Relaxed structures: I4/mmm SrO2(001) on R-3c TeO3(01-12)

2 cells of SrO2(001) on 1 of TeO3(01-12), with [1-10] along [2-1-10]; the film is strained by +3.7% and −2.2% in the plane and +0.0% along its normal. The learned potential PET-MAD placed the film on the substrate, for up to three pairs of terminations. DFT then relaxed up to 6 Å on each side of the interface, with the rest of the substrate held and the rest of the film rigid, and the same atoms of each slab alone.

The interface (60 O, 12 Sr and 12 Te atoms), relaxed in r2SCAN+rVV10:
84
Lattice="4.883 0 0 0 5.1811 0 0 0 56" pbc="T T F"
O 1.808 4.127 7.304
O 3.468 2.418 8.475
O 4.136 5.045 8.578
Te 2.454 4.055 8.979
Te 4.869 1.45 9.327
O 1.648 0.573 9.613
O 0.911 3.06 9.708
O 3.135 3.898 10.845
O 4.087 1.294 11.012
O 1.568 2.102 12.187
O 0.856 4.711 12.17
Te 2.444 3.747 12.681
Te 0.004 1.151 12.76
O 3.319 0.186 13.235
O 4.005 2.777 13.235
O 0.686 1.013 14.51
O 1.755 3.604 14.51
O 3.319 1.84 15.786
O 4.005 4.431 15.786
Te 0 0.869 16.285
Te 2.442 3.459 16.285
O 0.877 2.487 16.783
O 1.564 5.078 16.783
O 4.196 0.724 18.058
O 3.128 3.314 18.058
O 1.564 1.551 19.334
O 0.877 4.141 19.334
Te 0 0.579 19.832
Te 2.442 3.17 19.832
O 4.005 2.198 20.331
O 3.319 4.788 20.331
O 0.686 0.434 21.607
O 1.755 3.025 21.607
O 3.319 1.261 22.882
O 4.005 3.852 22.882
Te 4.88 0.288 23.43
Te 2.443 2.882 23.355
O 0.889 1.92 23.906
O 1.575 4.49 23.92
O 3.205 2.736 25.119
O 4.202 0.144 25.242
O 1.532 0.962 26.413
O 0.808 3.47 26.489
Te 2.456 2.57 26.809
Te 0.005 5.146 27.105
O 3.248 4.136 27.547
O 3.864 1.574 27.641
O 0.717 5.04 28.753
O 0.773 2.531 30.603
O 3.193 5.096 30.633
Sr 0.752 5.064 31.158
Sr 3.216 2.466 31.317
O 0.78 2.341 32.068
O 3.197 4.954 32.097
O 3.205 2.337 33.88
O 0.757 4.936 33.88
Sr 0.762 2.431 34.585
Sr 3.2 5.021 34.585
O 3.202 2.515 35.35
O 0.761 5.106 35.35
O 0.76 2.516 37.171
O 3.202 5.106 37.171
Sr 3.202 2.517 37.921
Sr 0.761 5.107 37.921
O 0.761 2.515 38.67
O 3.202 5.106 38.67
O 3.202 2.516 40.491
O 0.76 5.106 40.491
Sr 0.761 2.517 41.241
Sr 3.202 5.107 41.241
O 3.202 2.515 41.99
O 0.761 5.106 41.99
O 0.76 2.516 43.811
O 3.202 5.106 43.811
Sr 3.199 2.517 44.551
Sr 0.757 5.107 44.551
O 0.756 2.517 45.302
O 3.197 5.108 45.302
O 3.201 2.516 47.133
O 0.76 5.106 47.133
Sr 0.76 2.508 47.845
Sr 3.201 5.099 47.845
O 3.201 2.502 48.641
O 0.76 5.092 48.641

The strained slab of I4/mmm SrO2(001) alone (24 O and 12 Sr atoms), relaxed in r2SCAN+rVV10:
36
Lattice="4.883 0 0 0 5.1811 0 0 0 32" pbc="T T F"
O 3.196 0.071 6.965
O 0.754 2.661 6.965
Sr 0.755 0.062 7.767
Sr 3.196 2.652 7.765
O 3.196 0.064 8.467
O 0.755 2.655 8.467
O 0.754 0.181 10.294
O 3.195 2.772 10.294
Sr 3.196 0.07 11.024
Sr 0.754 2.66 11.026
O 3.196 2.567 11.766
O 0.754 5.157 11.766
O 0.754 2.567 13.587
O 3.196 5.158 13.587
Sr 3.196 2.568 14.337
Sr 0.754 5.159 14.337
O 0.754 2.567 15.086
O 3.196 5.157 15.086
O 3.196 2.567 16.907
O 0.754 5.158 16.907
Sr 0.754 2.568 17.657
Sr 3.196 5.159 17.657
O 3.196 2.567 18.406
O 0.754 5.157 18.406
O 0.754 2.567 20.227
O 3.196 5.158 20.227
Sr 3.193 2.569 20.967
Sr 0.751 5.159 20.967
O 0.749 2.569 21.718
O 3.191 5.159 21.718
O 3.195 2.567 23.549
O 0.754 5.158 23.549
Sr 0.754 2.56 24.261
Sr 3.195 5.151 24.261
O 3.195 2.553 25.057
O 0.753 5.144 25.057
